Relaxed crystal structures

Cs2RbTlBr6 (Fm-3m), relaxed in HSEsol:
{"group": "Fm-3m", "cell": {"a": 11.767}, "sites": [["Cs", "8c", 0.25, 0.25, 0.25], ["Rb", "4a", 0, 0, 0], ["Tl", "4b", 0.5, 0.5, 0.5], ["Br", "24e", 0.2699, 0, 0]]}

Rb2CuInBr6 (Fm-3m), relaxed in HSEsol:
{"group": "Fm-3m", "cell": {"a": 10.597}, "sites": [["Rb", "8c", 0.25, 0.25, 0.25], ["In", "4a", 0, 0, 0], ["Cu", "4b", 0.5, 0.5, 0.5], ["Br", "24e", 0.2516, 0, 0]]}

Rb2CuGaBr6 (Fm-3m), relaxed in HSEsol:
{"group": "Fm-3m", "cell": {"a": 10.355}, "sites": [["Rb", "8c", 0.25, 0.25, 0.25], ["Ga", "4a", 0, 0, 0], ["Cu", "4b", 0.5, 0.5, 0.5], ["Br", "24e", 0.2452, 0, 0]]}

Rb2CuRhBr6 (Fm-3m), relaxed in HSEsol:
{"group": "Fm-3m", "cell": {"a": 10.22}, "sites": [["Rb", "8c", 0.25, 0.25, 0.25], ["Rh", "4a", 0, 0, 0], ["Cu", "4b", 0.5, 0.5, 0.5], ["Br", "24e", 0.2432, 0, 0]]}

CsRbSn2Br6 (Fm-3m), relaxed in HSEsol:
{"group": "Fm-3m", "cell": {"a": 11.528}, "sites": [["Rb", "4a", 0, 0, 0], ["Cs", "4b", 0.5, 0.5, 0.5], ["Sn", "8c", 0.25, 0.25, 0.25], ["Br", "24d", 0, 0.25, 0.25]]}

CsRbGe2Br6 (Fm-3m), relaxed in HSEsol:
{"group": "Fm-3m", "cell": {"a": 10.93}, "sites": [["Rb", "4a", 0, 0, 0], ["Cs", "4b", 0.5, 0.5, 0.5], ["Ge", "8c", 0.25, 0.25, 0.25], ["Br", "24d", 0, 0.25, 0.25]]}

Rb2TeBr6 (Fm-3m), relaxed in HSEsol:
{"group": "Fm-3m", "cell": {"a": 10.715}, "sites": [["Rb", "8c", 0.25, 0.25, 0.25], ["Te", "4a", 0, 0, 0], ["Br", "24e", 0.2502, 0, 0]]}

Rb2AgGaBr6 (Fm-3m), relaxed in HSEsol:
{"group": "Fm-3m", "cell": {"a": 10.613}, "sites": [["Rb", "8c", 0.25, 0.25, 0.25], ["Ga", "4a", 0, 0, 0], ["Ag", "4b", 0.5, 0.5, 0.5], ["Br", "24e", 0.2379, 0, 0]]}

Rb2AuRhBr6 (Fm-3m), relaxed in HSEsol:
{"group": "Fm-3m", "cell": {"a": 10.439}, "sites": [["Rb", "8c", 0.25, 0.25, 0.25], ["Rh", "4a", 0, 0, 0], ["Au", "4b", 0.5, 0.5, 0.5], ["Br", "24e", 0.2382, 0, 0]]}

Rb2CuInBr6 (R3), relaxed in HSEsol:
{"group": "R3", "cell": {"a": 7.593, "c": 19.222}, "sites": [["In", "3a", 0, 0, 0], ["Cu", "3a", 0, 0, 0.4292], ["Rb", "3a", 0, 0, 0.2438], ["Rb", "3a", 0, 0, 0.7479], ["Br", "9b", 0.1068, 0.3137, 0.0965], ["Br", "9b", 0.8808, 0.6658, 0.9329]]}

Rb2CuInBr6 (P21), relaxed in HSEsol:
{"group": "P2_1", "cell": {"a": 7.44, "b": 7.646, "c": 11.464, "beta": 96.75}, "sites": [["In", "2a", 0.7924, 0, 0.7485], ["Cu", "2a", 1.0557, 0.052, 0.1849], ["Rb", "2a", 0.3432, 0.896, -0.0258], ["Rb", "2a", 0.2406, 0.0407, 0.5022], ["Br", "2a", 0.8842, 0.0092, 0.9873], ["Br", "2a", 0.7046, 0.9829, 0.5211], ["Br", "2a", 0.4986, 0.1714, 0.7763], ["Br", "2a", 0.0857, 0.7983, 0.7235], ["Br", "2a", 0.9958, 0.2817, 0.7196], ["Br", "2a", 0.6416, 0.6807, 0.789]]}
